Relaxed structures: Fm-3m NaBr(110) on R-3m RbYS2(10-14)

3 cells of NaBr(110) on 2 of RbYS2(10-14), with [1-10] along [1-210]; the film is strained by +1.1% and −2.8% in the plane and +1.2% along its normal. The learned potential PET-MAD placed the film on the substrate, for up to three pairs of terminations. DFT then relaxed up to 6 Å on each side of the interface, with the rest of the substrate held and the rest of the film rigid, and the same atoms of each slab alone.

The interface (27 Br, 27 Na, 14 Rb, 28 S and 14 Y atoms), relaxed in r2SCAN+rVV10:
110
Lattice="4.0475 0 0 0 17.8725 0 0 0 51.2" pbc="T T F"
S 2.026 0.532 6.547
Rb 0.006 6.787 6.506
S 2.026 9.468 6.547
Rb 0.006 15.723 6.506
Y 4.047 2.256 6.982
S 2.025 4.167 6.971
Y 4.047 11.192 6.982
S 2.025 13.103 6.971
S 0.001 2.355 9.621
S 0.001 11.291 9.621
Y 2.023 4.265 9.73
Rb 2.026 8.656 9.722
Y 2.023 13.201 9.73
Rb 2.026 17.593 9.722
S 0 6.103 9.943
S 0 15.039 9.943
S 2.024 4.202 12.511
S 2.024 13.138 12.511
Rb 0 1.603 12.734
Y 0 6.071 12.734
Rb 0 10.54 12.734
Y 0 15.008 12.734
S 2.024 7.941 12.958
S 2.024 16.877 12.958
S 0 6.035 15.498
S 0 14.971 15.498
Rb 2.024 3.437 15.722
Y 2.024 7.905 15.722
Rb 2.024 12.373 15.722
Y 2.024 16.841 15.722
S 0 0.838 15.946
S 0 9.774 15.946
S 2.024 7.868 18.486
S 2.024 16.805 18.486
Y 0 0.802 18.71
Rb 0 5.27 18.71
Y 0 9.738 18.71
Rb 0 14.206 18.71
S 2.024 2.671 18.933
S 2.024 11.607 18.933
S 4.04 0.766 21.462
S 4.041 9.707 21.499
Y 2.014 2.621 21.667
Y 2.016 11.563 21.718
Rb 2.017 16.11 21.701
Rb 2.016 7.087 21.787
S 4.036 4.526 21.901
S 4.039 13.443 21.896
S 2.002 2.562 24.33
S 2.008 11.63 24.532
Y 4.029 4.364 24.619
Y 4.034 13.558 24.584
Rb 0.019 8.865 24.712
S 2.009 15.381 24.858
Rb 0.011 0.222 24.997
S 2 6.16 25.162
Br 3.84 3.218 27.42
Na 1.875 11.221 27.394
Na 2.606 15.852 27.446
Na 3.535 6.149 27.628
Br 3.95 13.396 27.567
Br 3.725 9.053 27.924
Br 0.717 17.037 29.148
Na 1.748 2.897 29.446
Br 1.585 5.791 29.819
Na 1.636 8.671 30.012
Na 1.371 14.245 30.036
Br 1.642 11.505 30.214
Br 3.623 2.534 31.761
Na 3.602 5.579 31.939
Na 3.605 17.504 31.906
Br 3.473 14.593 32.02
Br 3.619 8.506 32.089
Na 3.628 11.457 32.112
Na 1.565 2.585 34.108
Br 1.565 5.564 34.108
Na 1.565 8.543 34.108
Br 1.565 11.521 34.108
Na 1.565 14.5 34.108
Br 1.565 17.479 34.108
Br 3.589 2.585 36.216
Na 3.589 5.564 36.216
Br 3.589 8.543 36.216
Na 3.589 11.521 36.216
Br 3.589 14.5 36.216
Na 3.589 17.479 36.216
Na 1.565 2.585 38.325
Br 1.565 5.564 38.325
Na 1.565 8.543 38.325
Br 1.565 11.521 38.325
Na 1.565 14.5 38.325
Br 1.565 17.479 38.325
Na 3.586 5.563 40.401
Na 3.586 11.52 40.401
Na 3.586 17.478 40.401
Br 3.59 2.583 40.452
Br 3.59 8.541 40.452
Br 3.59 14.498 40.452
Br 1.563 5.562 42.508
Br 1.563 11.519 42.508
Br 1.563 17.477 42.508
Na 1.573 2.586 42.63
Na 1.573 8.543 42.63
Na 1.573 14.501 42.63
Na 3.584 5.564 44.479
Na 3.584 11.522 44.479
Na 3.584 17.479 44.479
Br 3.596 2.582 44.696
Br 3.596 8.54 44.696
Br 3.596 14.497 44.696

The strained slab of Fm-3m NaBr(110) alone (27 Br and 27 Na atoms), relaxed in r2SCAN+rVV10:
54
Lattice="4.0475 0 0 0 17.8725 0 0 0 30.24" pbc="T T F"
Br 3.595 2.608 6.643
Br 3.599 8.564 6.643
Br 3.594 14.522 6.642
Na 3.587 5.586 6.851
Na 3.587 11.544 6.853
Na 3.587 17.499 6.85
Na 1.571 2.61 8.702
Na 1.573 8.567 8.701
Na 1.571 14.526 8.699
Br 1.566 5.586 8.828
Br 1.566 11.544 8.826
Br 1.566 17.503 8.825
Br 3.593 2.608 10.888
Na 3.59 5.591 10.936
Br 3.593 8.567 10.888
Na 3.591 11.548 10.934
Br 3.593 14.524 10.886
Na 3.59 17.506 10.933
Na 1.568 2.611 13.011
Br 1.568 5.589 13.011
Na 1.568 8.568 13.011
Br 1.568 11.547 13.011
Na 1.568 14.525 13.011
Br 1.568 17.504 13.011
Br 3.592 2.611 15.119
Na 3.592 5.589 15.119
Br 3.592 8.568 15.119
Na 3.592 11.547 15.119
Br 3.592 14.525 15.119
Na 3.592 17.504 15.119
Na 1.568 2.611 17.227
Br 1.568 5.589 17.227
Na 1.568 8.568 17.227
Br 1.568 11.547 17.227
Na 1.568 14.525 17.227
Br 1.568 17.504 17.227
Na 3.589 5.588 19.303
Na 3.589 11.546 19.303
Na 3.589 17.503 19.303
Br 3.593 2.609 19.355
Br 3.593 8.566 19.355
Br 3.593 14.524 19.355
Br 1.566 5.587 21.411
Br 1.566 11.545 21.411
Br 1.566 17.502 21.411
Na 1.576 2.611 21.533
Na 1.576 8.569 21.533
Na 1.576 14.527 21.533
Na 3.587 5.59 23.382
Na 3.587 11.547 23.382
Na 3.587 17.505 23.382
Br 3.599 2.608 23.598
Br 3.599 8.565 23.598
Br 3.599 14.523 23.598
